Relaxed surfaces of SrHf4N6 (Cmcm)

Miller indices refer to the conventional cell with roughly a = 3.2 Å, b = 10.7 Å, c = 16.9 Å. A slab's termination, or an adsorbate's site, needn't be the most stable one. Unless it was free, the lattice is the bulk crystal's, which may come from another functional.

A (130) slab (32 Hf, 48 N and 8 Sr atoms), relaxed in r2SCAN:
88
Lattice="7.1814 0 0 0 16.805 0 0 0 25.1412" pbc="T T F"
Sr 1.063 4.201 7.555
N 3.633 4.201 7.705
N 6.265 2.409 8.035
N 6.265 5.993 8.035
Hf 4.223 2.382 8.31
Hf 4.223 6.021 8.31
N 2.118 1.3 8.678
N 2.118 7.102 8.678
Hf 7.166 0.836 8.879
Hf 7.166 7.566 8.879
N 5.036 8.458 9.192
N 5.036 16.749 9.192
Hf 2.927 9.015 9.405
Hf 2.927 16.192 9.405
N 0.73 9.649 9.578
N 0.73 15.558 9.578
Hf 5.802 10.604 9.799
Sr 1.79 12.604 9.808
N 6.414 12.604 9.825
Hf 5.802 14.603 9.799
N 3.728 10.874 9.964
N 3.728 14.333 9.964
N 1.505 4.201 10.07
Sr 6.238 4.201 10.102
N 4.187 2.579 10.391
N 4.187 5.824 10.391
Hf 2.087 2.387 10.633
Hf 2.087 6.016 10.633
N 7.135 1.383 10.929
N 7.135 7.019 10.929
Hf 5.037 0.879 11.142
Hf 5.037 7.524 11.142
N 2.909 0.005 11.39
N 2.909 8.397 11.39
Hf 0.772 9.225 11.64
Hf 0.772 15.982 11.64
N 5.832 9.82 11.823
N 5.832 15.388 11.823
Hf 3.653 10.782 12.066
Hf 3.653 14.425 12.066
N 1.601 10.944 12.367
N 1.601 14.264 12.367
N 4.287 12.604 12.548
Sr 6.767 12.604 12.501
Sr 4.059 4.201 12.64
N 6.539 4.201 12.593
N 2.044 2.541 12.774
N 2.044 5.861 12.774
Hf 7.173 2.38 13.075
Hf 7.173 6.023 13.075
N 4.994 1.417 13.318
N 4.994 6.985 13.318
Hf 2.872 0.823 13.501
Hf 2.872 7.58 13.501
N 0.736 8.408 13.752
N 0.736 16.8 13.752
Hf 5.789 9.281 13.999
Hf 5.789 15.926 13.999
N 3.691 9.786 14.212
N 3.691 15.422 14.212
Hf 1.558 10.789 14.509
Hf 1.558 14.418 14.509
N 6.639 10.981 14.75
N 6.639 14.226 14.75
Sr 4.588 12.604 15.039
N 2.14 12.604 15.072
N 7.098 2.472 15.177
N 7.098 5.931 15.177
Hf 5.024 2.202 15.342
Sr 1.855 4.201 15.333
N 4.412 4.201 15.317
Hf 5.024 6.201 15.342
N 2.915 1.247 15.563
N 2.915 7.156 15.563
Hf 0.718 0.613 15.736
Hf 0.718 7.789 15.736
N 5.79 0.056 15.949
N 5.79 8.347 15.949
Hf 3.66 9.239 16.262
Hf 3.66 15.968 16.262
N 1.527 9.703 16.463
N 1.527 15.505 16.463
Hf 6.603 10.784 16.831
Hf 6.603 14.423 16.831
N 4.561 10.812 17.106
N 4.561 14.396 17.106
N 0.012 12.604 17.436
Sr 2.581 12.604 17.587

A (130) slab with O added as an adsorbate (32 Hf, 48 N, 1 O and 8 Sr atoms), relaxed in r2SCAN with the first 58 atoms held:
89
Lattice="7.1814 0 0 0 16.805 0 0 0 25.1412" pbc="T T F"
Sr 1.063 4.201 6.305
N 3.633 4.201 6.455
N 6.265 2.409 6.785
N 6.265 5.993 6.785
Hf 4.223 2.382 7.06
Hf 4.223 6.021 7.06
N 2.118 1.3 7.428
N 2.118 7.102 7.428
Hf 7.166 0.836 7.629
Hf 7.166 7.566 7.629
N 5.036 8.458 7.942
N 5.036 16.749 7.942
Hf 2.927 9.015 8.155
Hf 2.927 16.192 8.155
N 0.73 9.649 8.328
N 0.73 15.558 8.328
Hf 5.802 10.604 8.549
Hf 5.802 14.603 8.549
Sr 1.79 12.604 8.558
N 6.414 12.604 8.575
N 3.728 10.874 8.714
N 3.728 14.333 8.714
N 1.505 4.201 8.82
Sr 6.238 4.201 8.852
N 4.187 2.579 9.141
N 4.187 5.824 9.141
Hf 2.087 2.387 9.383
Hf 2.087 6.016 9.383
N 7.135 1.383 9.679
N 7.135 7.019 9.679
Hf 5.037 0.879 9.892
Hf 5.037 7.524 9.892
N 2.909 0.005 10.14
N 2.909 8.397 10.14
Hf 0.772 9.225 10.39
Hf 0.772 15.982 10.39
N 5.832 9.82 10.573
N 5.832 15.388 10.573
Hf 3.653 10.782 10.816
Hf 3.653 14.425 10.816
N 1.601 10.944 11.117
N 1.601 14.264 11.117
N 6.539 4.201 11.343
N 4.287 12.604 11.298
Sr 6.767 12.604 11.251
Sr 4.059 4.201 11.39
N 2.044 2.541 11.524
N 2.044 5.861 11.524
Hf 7.173 2.38 11.825
Hf 7.173 6.023 11.825
N 4.994 1.417 12.068
N 4.994 6.985 12.068
Hf 2.872 0.823 12.251
Hf 2.872 7.58 12.251
N 0.736 8.408 12.502
N 0.736 16.8 12.502
Hf 5.789 9.281 12.749
Hf 5.789 15.926 12.749
N 3.683 9.751 12.951
N 3.691 15.424 12.964
Hf 1.573 10.779 13.267
Hf 1.557 14.416 13.255
N 6.665 10.962 13.509
N 6.635 14.228 13.505
N 2.138 12.61 13.827
Sr 4.6 12.604 13.774
N 7.099 2.467 13.931
N 7.104 5.925 13.933
Hf 5.025 2.203 14.091
Sr 1.853 4.191 14.089
N 4.409 4.198 14.063
Hf 5.032 6.194 14.083
N 2.912 1.246 14.317
N 2.939 7.175 14.328
Hf 0.717 0.608 14.487
Hf 0.7 7.79 14.482
N 5.791 0.055 14.7
N 5.802 8.336 14.676
Hf 3.66 15.98 15.009
Hf 3.657 9.164 15.063
N 1.529 9.69 15.241
N 1.527 15.49 15.227
Hf 6.616 10.747 15.619
N 4.48 11.019 15.643
Hf 6.588 14.422 15.581
N 4.559 14.419 15.872
N 7.156 12.582 16.2
Sr 2.522 12.718 16.329
O 4.795 10.005 16.701

A (130) slab with O added as an adsorbate (32 Hf, 48 N, 1 O and 8 Sr atoms), relaxed in r2SCAN with the first 58 atoms held:
89
Lattice="7.1814 0 0 0 16.805 0 0 0 25.1412" pbc="T T F"
Sr 1.063 4.201 6.305
N 3.633 4.201 6.455
N 6.265 2.409 6.785
N 6.265 5.993 6.785
Hf 4.223 2.382 7.06
Hf 4.223 6.021 7.06
N 2.118 1.3 7.428
N 2.118 7.102 7.428
Hf 7.166 0.836 7.629
Hf 7.166 7.566 7.629
N 5.036 8.458 7.942
N 5.036 16.749 7.942
Hf 2.927 9.015 8.155
Hf 2.927 16.192 8.155
N 0.73 9.649 8.328
N 0.73 15.558 8.328
Hf 5.802 10.604 8.549
Hf 5.802 14.603 8.549
Sr 1.79 12.604 8.558
N 6.414 12.604 8.575
N 3.728 10.874 8.714
N 3.728 14.333 8.714
N 1.505 4.201 8.82
Sr 6.238 4.201 8.852
N 4.187 2.579 9.141
N 4.187 5.824 9.141
Hf 2.087 2.387 9.383
Hf 2.087 6.016 9.383
N 7.135 1.383 9.679
N 7.135 7.019 9.679
Hf 5.037 0.879 9.892
Hf 5.037 7.524 9.892
N 2.909 0.005 10.14
N 2.909 8.397 10.14
Hf 0.772 9.225 10.39
Hf 0.772 15.982 10.39
N 5.832 9.82 10.573
N 5.832 15.388 10.573
Hf 3.653 10.782 10.816
Hf 3.653 14.425 10.816
N 1.601 10.944 11.117
N 1.601 14.264 11.117
N 6.539 4.201 11.343
N 4.287 12.604 11.298
Sr 6.767 12.604 11.251
Sr 4.059 4.201 11.39
N 2.044 2.541 11.524
N 2.044 5.861 11.524
Hf 7.173 2.38 11.825
Hf 7.173 6.023 11.825
N 4.994 1.417 12.068
N 4.994 6.985 12.068
Hf 2.872 0.823 12.251
Hf 2.872 7.58 12.251
N 0.736 8.408 12.502
N 0.736 16.8 12.502
Hf 5.789 9.281 12.749
Hf 5.789 15.926 12.749
N 3.681 9.757 12.948
N 3.694 15.416 12.966
Hf 1.567 10.779 13.27
Hf 1.559 14.41 13.26
N 6.648 10.96 13.512
N 6.64 14.228 13.504
Sr 4.608 12.636 13.738
N 2.144 12.605 13.837
N 7.097 2.465 13.931
N 7.106 5.927 13.94
Hf 5.026 2.198 14.091
Sr 1.85 4.18 14.099
N 4.406 4.2 14.058
Hf 5.033 6.189 14.084
N 2.908 1.242 14.316
N 2.952 7.194 14.352
Hf 0.717 0.602 14.488
Hf 0.697 7.791 14.481
N 5.783 0.056 14.7
N 5.816 8.35 14.67
Hf 3.662 15.966 15.014
Hf 3.657 9.147 15.075
N 1.525 15.489 15.226
N 1.515 9.715 15.25
O 4.458 11.079 15.544
Hf 6.629 10.706 15.639
Hf 6.595 14.397 15.588
N 4.558 14.388 15.856
N 7.154 12.561 16.201
Sr 2.531 12.645 16.343
N 4.754 10.076 16.662

A (130) slab with O added as an adsorbate (32 Hf, 48 N, 1 O and 8 Sr atoms), relaxed in r2SCAN with the first 58 atoms held:
89
Lattice="7.1814 0 0 0 16.805 0 0 0 25.1412" pbc="T T F"
Sr 1.063 4.201 6.305
N 3.633 4.201 6.455
N 6.265 2.409 6.785
N 6.265 5.993 6.785
Hf 4.223 2.382 7.06
Hf 4.223 6.021 7.06
N 2.118 1.3 7.428
N 2.118 7.102 7.428
Hf 7.166 0.836 7.629
Hf 7.166 7.566 7.629
N 5.036 8.458 7.942
N 5.036 16.749 7.942
Hf 2.927 9.015 8.155
Hf 2.927 16.192 8.155
N 0.73 9.649 8.328
N 0.73 15.558 8.328
Hf 5.802 10.604 8.549
Hf 5.802 14.603 8.549
Sr 1.79 12.604 8.558
N 6.414 12.604 8.575
N 3.728 10.874 8.714
N 3.728 14.333 8.714
N 1.505 4.201 8.82
Sr 6.238 4.201 8.852
N 4.187 2.579 9.141
N 4.187 5.824 9.141
Hf 2.087 2.387 9.383
Hf 2.087 6.016 9.383
N 7.135 1.383 9.679
N 7.135 7.019 9.679
Hf 5.037 0.879 9.892
Hf 5.037 7.524 9.892
N 2.909 0.005 10.14
N 2.909 8.397 10.14
Hf 0.772 9.225 10.39
Hf 0.772 15.982 10.39
N 5.832 9.82 10.573
N 5.832 15.388 10.573
Hf 3.653 10.782 10.816
Hf 3.653 14.425 10.816
N 1.601 10.944 11.117
N 1.601 14.264 11.117
N 6.539 4.201 11.343
N 4.287 12.604 11.298
Sr 6.767 12.604 11.251
Sr 4.059 4.201 11.39
N 2.044 2.541 11.524
N 2.044 5.861 11.524
Hf 7.173 2.38 11.825
Hf 7.173 6.023 11.825
N 4.994 1.417 12.068
N 4.994 6.985 12.068
Hf 2.872 0.823 12.251
Hf 2.872 7.58 12.251
N 0.736 8.408 12.502
N 0.736 16.8 12.502
Hf 5.789 9.281 12.749
Hf 5.789 15.926 12.749
N 3.693 9.769 12.954
N 3.687 15.426 12.965
Hf 1.531 10.787 13.268
Hf 1.568 14.407 13.263
N 6.629 10.966 13.503
N 6.629 14.227 13.509
N 2.136 12.6 13.836
Sr 4.589 12.581 13.83
N 7.091 2.475 13.93
N 7.095 5.929 13.929
Hf 5.019 2.208 14.095
Sr 1.853 4.205 14.081
N 4.417 4.2 14.06
Hf 5.022 6.194 14.094
N 2.927 1.258 14.315
N 2.935 7.14 14.316
Hf 0.727 0.622 14.482
Hf 0.726 7.784 14.483
N 5.816 0.016 14.723
N 5.827 8.384 14.738
Hf 3.642 9.223 15
Hf 3.638 15.968 15.019
N 1.548 9.679 15.179
N 1.519 15.532 15.201
Hf 6.559 14.53 15.54
Hf 6.557 10.656 15.64
N 4.537 10.791 15.866
N 4.547 14.415 15.871
N 7.159 12.669 16.141
Sr 2.502 12.476 16.397
O 0.201 11.706 17.228

A (130) slab with O added as an adsorbate (32 Hf, 48 N, 1 O and 8 Sr atoms, net moment 2 μB), relaxed in r2SCAN with the first 58 atoms held:
89
Lattice="7.1814 0 0 0 16.805 0 0 0 25.1412" pbc="T T F"
Sr 1.063 4.201 6.305
N 3.633 4.201 6.455
N 6.265 2.409 6.785
N 6.265 5.993 6.785
Hf 4.223 2.382 7.06
Hf 4.223 6.021 7.06
N 2.118 1.3 7.428
N 2.118 7.102 7.428
Hf 7.166 0.836 7.629
Hf 7.166 7.566 7.629
N 5.036 8.458 7.942
N 5.036 16.749 7.942
Hf 2.927 9.015 8.155
Hf 2.927 16.192 8.155
N 0.73 9.649 8.328
N 0.73 15.558 8.328
Hf 5.802 10.604 8.549
Hf 5.802 14.603 8.549
Sr 1.79 12.604 8.558
N 6.414 12.604 8.575
N 3.728 10.874 8.714
N 3.728 14.333 8.714
N 1.505 4.201 8.82
Sr 6.238 4.201 8.852
N 4.187 2.579 9.141
N 4.187 5.824 9.141
Hf 2.087 2.387 9.383
Hf 2.087 6.016 9.383
N 7.135 1.383 9.679
N 7.135 7.019 9.679
Hf 5.037 0.879 9.892
Hf 5.037 7.524 9.892
N 2.909 0.005 10.14
N 2.909 8.397 10.14
Hf 0.772 9.225 10.39
Hf 0.772 15.982 10.39
N 5.832 9.82 10.573
N 5.832 15.388 10.573
Hf 3.653 10.782 10.816
Hf 3.653 14.425 10.816
N 1.601 10.944 11.117
N 1.601 14.264 11.117
N 6.539 4.201 11.343
N 4.287 12.604 11.298
Sr 6.767 12.604 11.251
Sr 4.059 4.201 11.39
N 2.044 2.541 11.524
N 2.044 5.861 11.524
Hf 7.173 2.38 11.825
Hf 7.173 6.023 11.825
N 4.994 1.417 12.068
N 4.994 6.985 12.068
Hf 2.872 0.823 12.251
Hf 2.872 7.58 12.251
N 0.736 8.408 12.502
N 0.736 16.8 12.502
Hf 5.789 9.281 12.749
Hf 5.789 15.926 12.749
N 3.699 9.767 12.987
N 3.691 15.401 12.979
Hf 1.632 10.728 13.285
Hf 1.573 14.39 13.266
N 6.664 10.987 13.508
N 6.637 14.224 13.505
Sr 4.61 12.562 13.803
N 7.087 2.458 13.944
N 2.13 12.584 13.906
N 7.044 5.948 13.957
Hf 5.013 2.212 14.107
N 4.38 4.163 14.109
Sr 1.816 4.262 14.104
N 2.76 7.096 14.229
N 2.93 1.203 14.331
Hf 4.983 6.16 14.254
Hf 0.738 0.619 14.48
Hf 0.788 7.759 14.478
N 5.941 8.571 14.7
N 5.821 16.785 14.728
Hf 3.648 15.953 15.017
Hf 3.758 9.056 15.174
N 1.556 9.688 15.248
N 1.527 15.501 15.206
Hf 6.604 10.626 15.518
Hf 6.577 14.539 15.531
N 4.589 10.755 15.927
N 4.578 14.38 15.897
O 4.63 7.264 15.98
N 7.165 12.608 16.159
Sr 2.654 12.472 16.383

A (130) slab with S added as an adsorbate (32 Hf, 48 N, 1 S and 8 Sr atoms), relaxed in r2SCAN with the first 58 atoms held:
89
Lattice="7.1814 0 0 0 16.805 0 0 0 25.1412" pbc="T T F"
Sr 1.063 4.201 6.305
N 3.633 4.201 6.455
N 6.265 2.409 6.785
N 6.265 5.993 6.785
Hf 4.223 2.382 7.06
Hf 4.223 6.021 7.06
N 2.118 1.3 7.428
N 2.118 7.102 7.428
Hf 7.166 0.836 7.629
Hf 7.166 7.566 7.629
N 5.036 8.458 7.942
N 5.036 16.749 7.942
Hf 2.927 9.015 8.155
Hf 2.927 16.192 8.155
N 0.73 9.649 8.328
N 0.73 15.558 8.328
Hf 5.802 10.604 8.549
Hf 5.802 14.603 8.549
Sr 1.79 12.604 8.558
N 6.414 12.604 8.575
N 3.728 10.874 8.714
N 3.728 14.333 8.714
N 1.505 4.201 8.82
Sr 6.238 4.201 8.852
N 4.187 2.579 9.141
N 4.187 5.824 9.141
Hf 2.087 2.387 9.383
Hf 2.087 6.016 9.383
N 7.135 1.383 9.679
N 7.135 7.019 9.679
Hf 5.037 0.879 9.892
Hf 5.037 7.524 9.892
N 2.909 0.005 10.14
N 2.909 8.397 10.14
Hf 0.772 9.225 10.39
Hf 0.772 15.982 10.39
N 5.832 9.82 10.573
N 5.832 15.388 10.573
Hf 3.653 10.782 10.816
Hf 3.653 14.425 10.816
N 1.601 10.944 11.117
N 1.601 14.264 11.117
N 6.539 4.201 11.343
N 4.287 12.604 11.298
Sr 6.767 12.604 11.251
Sr 4.059 4.201 11.39
N 2.044 2.541 11.524
N 2.044 5.861 11.524
Hf 7.173 2.38 11.825
Hf 7.173 6.023 11.825
N 4.994 1.417 12.068
N 4.994 6.985 12.068
Hf 2.872 0.823 12.251
Hf 2.872 7.58 12.251
N 0.736 8.408 12.502
N 0.736 16.8 12.502
Hf 5.789 9.281 12.749
Hf 5.789 15.926 12.749
N 3.692 9.8 12.965
N 3.692 15.408 12.965
Hf 1.553 10.794 13.255
Hf 1.553 14.412 13.255
N 6.636 10.981 13.504
N 6.636 14.227 13.504
N 2.138 12.604 13.827
Sr 4.585 12.603 13.785
N 7.088 2.458 13.938
N 4.347 4.202 13.875
N 7.087 5.944 13.939
Hf 5.073 2.102 14.159
Sr 1.795 4.203 14.176
Hf 5.073 6.301 14.161
N 2.878 1.21 14.318
N 2.877 7.193 14.318
Hf 0.761 0.605 14.487
Hf 0.761 7.797 14.487
N 5.759 0.067 14.699
N 5.759 8.337 14.699
Hf 3.651 9.259 15.016
Hf 3.651 15.948 15.016
N 1.512 9.714 15.221
N 1.512 15.494 15.221
Hf 6.605 10.791 15.587
Hf 6.605 14.415 15.587
S 4.381 4.203 15.664
N 4.562 10.82 15.862
N 4.562 14.388 15.862
N 0.016 12.604 16.194
Sr 2.586 12.602 16.348

A (130) slab with S added as an adsorbate (32 Hf, 48 N, 1 S and 8 Sr atoms), relaxed in r2SCAN with the first 58 atoms held:
89
Lattice="7.1814 0 0 0 16.805 0 0 0 25.1412" pbc="T T F"
Sr 1.063 4.201 6.305
N 3.633 4.201 6.455
N 6.265 2.409 6.785
N 6.265 5.993 6.785
Hf 4.223 2.382 7.06
Hf 4.223 6.021 7.06
N 2.118 1.3 7.428
N 2.118 7.102 7.428
Hf 7.166 0.836 7.629
Hf 7.166 7.566 7.629
N 5.036 8.458 7.942
N 5.036 16.749 7.942
Hf 2.927 9.015 8.155
Hf 2.927 16.192 8.155
N 0.73 9.649 8.328
N 0.73 15.558 8.328
Hf 5.802 10.604 8.549
Hf 5.802 14.603 8.549
Sr 1.79 12.604 8.558
N 6.414 12.604 8.575
N 3.728 10.874 8.714
N 3.728 14.333 8.714
N 1.505 4.201 8.82
Sr 6.238 4.201 8.852
N 4.187 2.579 9.141
N 4.187 5.824 9.141
Hf 2.087 2.387 9.383
Hf 2.087 6.016 9.383
N 7.135 1.383 9.679
N 7.135 7.019 9.679
Hf 5.037 0.879 9.892
Hf 5.037 7.524 9.892
N 2.909 0.005 10.14
N 2.909 8.397 10.14
Hf 0.772 9.225 10.39
Hf 0.772 15.982 10.39
N 5.832 9.82 10.573
N 5.832 15.388 10.573
Hf 3.653 10.782 10.816
Hf 3.653 14.425 10.816
N 1.601 10.944 11.117
N 1.601 14.264 11.117
N 6.539 4.201 11.343
N 4.287 12.604 11.298
Sr 6.767 12.604 11.251
Sr 4.059 4.201 11.39
N 2.044 2.541 11.524
N 2.044 5.861 11.524
Hf 7.173 2.38 11.825
Hf 7.173 6.023 11.825
N 4.994 1.417 12.068
N 4.994 6.985 12.068
Hf 2.872 0.823 12.251
Hf 2.872 7.58 12.251
N 0.736 8.408 12.502
N 0.736 16.8 12.502
Hf 5.789 9.281 12.749
Hf 5.789 15.926 12.749
N 3.685 9.758 12.958
N 3.694 15.42 12.965
Hf 1.581 10.786 13.255
Hf 1.565 14.413 13.258
N 6.666 10.964 13.513
N 6.644 14.229 13.505
N 2.151 12.606 13.827
Sr 4.609 12.609 13.779
N 7.099 2.469 13.93
N 7.107 5.919 13.929
Hf 5.025 2.202 14.092
Sr 1.854 4.188 14.095
N 4.409 4.195 14.062
Hf 5.03 6.191 14.087
N 2.918 1.245 14.316
N 2.941 7.165 14.325
Hf 0.719 0.611 14.486
Hf 0.67 7.784 14.482
N 5.796 0.051 14.701
N 5.799 8.322 14.68
Hf 3.664 15.973 15.014
Hf 3.608 9.129 15.05
N 1.532 9.693 15.227
N 1.533 15.501 15.221
Hf 6.693 10.776 15.624
Hf 6.608 14.435 15.578
N 4.526 10.961 15.661
N 4.574 14.409 15.867
N 0.033 12.603 16.184
Sr 2.588 12.664 16.365
S 4.64 10.122 17.22

A (130) slab with S added as an adsorbate (32 Hf, 48 N, 1 S and 8 Sr atoms), relaxed in r2SCAN with the first 58 atoms held:
89
Lattice="7.1814 0 0 0 16.805 0 0 0 25.1412" pbc="T T F"
Sr 1.063 4.201 6.305
N 3.633 4.201 6.455
N 6.265 2.409 6.785
N 6.265 5.993 6.785
Hf 4.223 2.382 7.06
Hf 4.223 6.021 7.06
N 2.118 1.3 7.428
N 2.118 7.102 7.428
Hf 7.166 0.836 7.629
Hf 7.166 7.566 7.629
N 5.036 8.458 7.942
N 5.036 16.749 7.942
Hf 2.927 9.015 8.155
Hf 2.927 16.192 8.155
N 0.73 9.649 8.328
N 0.73 15.558 8.328
Hf 5.802 10.604 8.549
Hf 5.802 14.603 8.549
Sr 1.79 12.604 8.558
N 6.414 12.604 8.575
N 3.728 10.874 8.714
N 3.728 14.333 8.714
N 1.505 4.201 8.82
Sr 6.238 4.201 8.852
N 4.187 2.579 9.141
N 4.187 5.824 9.141
Hf 2.087 2.387 9.383
Hf 2.087 6.016 9.383
N 7.135 1.383 9.679
N 7.135 7.019 9.679
Hf 5.037 0.879 9.892
Hf 5.037 7.524 9.892
N 2.909 0.005 10.14
N 2.909 8.397 10.14
Hf 0.772 9.225 10.39
Hf 0.772 15.982 10.39
N 5.832 9.82 10.573
N 5.832 15.388 10.573
Hf 3.653 10.782 10.816
Hf 3.653 14.425 10.816
N 1.601 10.944 11.117
N 1.601 14.264 11.117
N 6.539 4.201 11.343
N 4.287 12.604 11.298
Sr 6.767 12.604 11.251
Sr 4.059 4.201 11.39
N 2.044 2.541 11.524
N 2.044 5.861 11.524
Hf 7.173 2.38 11.825
Hf 7.173 6.023 11.825
N 4.994 1.417 12.068
N 4.994 6.985 12.068
Hf 2.872 0.823 12.251
Hf 2.872 7.58 12.251
N 0.736 8.408 12.502
N 0.736 16.8 12.502
Hf 5.789 9.281 12.749
Hf 5.789 15.926 12.749
N 3.692 9.766 12.973
N 3.692 15.421 12.963
Hf 1.578 10.779 13.257
Hf 1.56 14.412 13.258
N 6.647 10.989 13.498
N 6.641 14.229 13.502
N 2.147 12.602 13.825
Sr 4.593 12.606 13.784
N 7.101 2.468 13.931
N 7.106 5.924 13.947
N 4.418 4.172 14.01
Hf 5.029 2.183 14.086
Sr 1.85 4.176 14.141
Hf 5.063 6.12 14.121
N 2.898 7.057 14.24
N 2.917 1.246 14.317
Hf 0.72 0.608 14.485
Hf 0.639 7.819 14.528
N 5.795 0.05 14.701
N 5.812 8.37 14.704
Hf 3.658 15.971 15.012
Hf 3.685 9.265 15.105
N 1.532 9.708 15.201
N 1.531 15.503 15.217
Hf 6.634 10.811 15.573
Hf 6.603 14.437 15.58
S 3.041 6.782 15.943
N 4.575 10.842 15.853
N 4.564 14.405 15.862
N 0.028 12.623 16.192
Sr 2.587 12.651 16.342

A (130) slab with S added as an adsorbate (32 Hf, 48 N, 1 S and 8 Sr atoms), relaxed in r2SCAN with the first 58 atoms held:
89
Lattice="7.1814 0 0 0 16.805 0 0 0 25.1412" pbc="T T F"
Sr 1.063 4.201 6.305
N 3.633 4.201 6.455
N 6.265 2.409 6.785
N 6.265 5.993 6.785
Hf 4.223 2.382 7.06
Hf 4.223 6.021 7.06
N 2.118 1.3 7.428
N 2.118 7.102 7.428
Hf 7.166 0.836 7.629
Hf 7.166 7.566 7.629
N 5.036 8.458 7.942
N 5.036 16.749 7.942
Hf 2.927 9.015 8.155
Hf 2.927 16.192 8.155
N 0.73 9.649 8.328
N 0.73 15.558 8.328
Hf 5.802 10.604 8.549
Hf 5.802 14.603 8.549
Sr 1.79 12.604 8.558
N 6.414 12.604 8.575
N 3.728 10.874 8.714
N 3.728 14.333 8.714
N 1.505 4.201 8.82
Sr 6.238 4.201 8.852
N 4.187 2.579 9.141
N 4.187 5.824 9.141
Hf 2.087 2.387 9.383
Hf 2.087 6.016 9.383
N 7.135 1.383 9.679
N 7.135 7.019 9.679
Hf 5.037 0.879 9.892
Hf 5.037 7.524 9.892
N 2.909 0.005 10.14
N 2.909 8.397 10.14
Hf 0.772 9.225 10.39
Hf 0.772 15.982 10.39
N 5.832 9.82 10.573
N 5.832 15.388 10.573
Hf 3.653 10.782 10.816
Hf 3.653 14.425 10.816
N 1.601 10.944 11.117
N 1.601 14.264 11.117
N 6.539 4.201 11.343
N 4.287 12.604 11.298
Sr 6.767 12.604 11.251
Sr 4.059 4.201 11.39
N 2.044 2.541 11.524
N 2.044 5.861 11.524
Hf 7.173 2.38 11.825
Hf 7.173 6.023 11.825
N 4.994 1.417 12.068
N 4.994 6.985 12.068
Hf 2.872 0.823 12.251
Hf 2.872 7.58 12.251
N 0.736 8.408 12.502
N 0.736 16.8 12.502
Hf 5.789 9.281 12.749
Hf 5.789 15.926 12.749
N 3.688 15.446 12.948
N 3.688 9.781 12.968
Hf 1.575 10.799 13.263
Hf 1.531 14.415 13.278
N 6.632 10.973 13.519
N 6.63 14.247 13.509
N 2.145 12.601 13.83
Sr 4.603 12.626 13.827
N 7.093 2.478 13.927
N 7.093 5.927 13.93
Hf 5.022 2.209 14.093
Sr 1.853 4.192 14.085
N 4.415 4.204 14.06
Hf 5.021 6.192 14.093
N 2.93 1.269 14.312
N 2.926 7.15 14.317
Hf 0.725 0.623 14.482
Hf 0.73 7.777 14.481
N 5.823 0.025 14.738
N 5.814 8.379 14.718
Hf 3.643 9.233 15.019
Hf 3.63 15.99 14.993
N 1.522 9.676 15.206
N 1.543 15.537 15.181
Hf 6.565 10.656 15.541
Hf 6.535 14.583 15.641
N 4.525 14.407 15.817
N 4.564 10.785 15.879
N 7.171 12.594 16.033
Sr 2.587 12.691 16.413
S 7.171 13.21 17.716

A (130) slab (24 Hf, 36 N and 6 Sr atoms), relaxed in RPBE with the first 30 atoms held:
66
Lattice="7.2624 0 0 0 17.0331 0 0 0 22.8337" pbc="T T F"
N 3.807 11.054 10.031
N 3.807 14.495 10.031
Sr 6.313 4.258 10.108
N 1.563 4.258 10.19
N 6.455 12.775 10.236
Sr 1.705 12.775 10.318
N 4.211 2.538 10.395
N 4.211 5.979 10.395
Hf 2.1 2.362 10.674
Hf 2.1 6.155 10.674
N 7.21 1.346 10.915
N 7.21 7.17 10.915
Hf 5.059 0.801 11.159
Hf 5.059 7.716 11.159
N 2.925 0 11.417
N 2.925 8.517 11.417
Hf 0.79 9.317 11.674
Hf 0.79 16.232 11.674
N 5.902 9.863 11.918
N 5.902 15.687 11.918
Hf 3.749 10.879 12.16
Hf 3.749 14.671 12.16
N 1.638 11.054 12.438
N 1.638 14.495 12.438
Sr 4.144 4.258 12.515
N 6.656 4.258 12.598
N 4.286 12.775 12.643
Sr 6.799 12.775 12.726
N 2.042 2.538 12.803
N 2.042 5.979 12.803
Sr 1.115 4.258 7.586
N 3.685 4.258 7.721
N 6.331 2.413 8.029
N 6.331 6.104 8.029
Hf 4.259 2.392 8.308
Hf 4.259 6.125 8.308
N 2.134 1.259 8.649
N 2.134 7.258 8.649
Hf 7.237 0.804 8.843
Hf 7.237 7.713 8.843
N 5.094 8.646 9.158
N 5.094 16.904 9.158
Hf 2.955 9.206 9.395
Hf 2.955 16.344 9.395
N 0.751 9.824 9.594
N 0.751 15.726 9.594
Hf 5.88 10.78 9.903
Hf 5.88 14.77 9.903
Hf 7.232 2.263 12.93
Hf 7.232 6.254 12.93
N 5.098 1.307 13.24
N 5.098 7.209 13.24
Hf 2.894 0.689 13.439
Hf 2.894 7.827 13.439
N 0.755 0.13 13.676
N 0.755 8.387 13.676
Hf 5.875 9.321 13.991
Hf 5.875 16.229 13.991
N 3.715 9.776 14.184
N 3.715 15.774 14.184
Hf 1.59 10.908 14.526
Hf 1.59 14.641 14.526
N 6.781 10.929 14.804
N 6.781 14.62 14.804
N 2.164 12.775 15.113
Sr 4.734 12.775 15.248
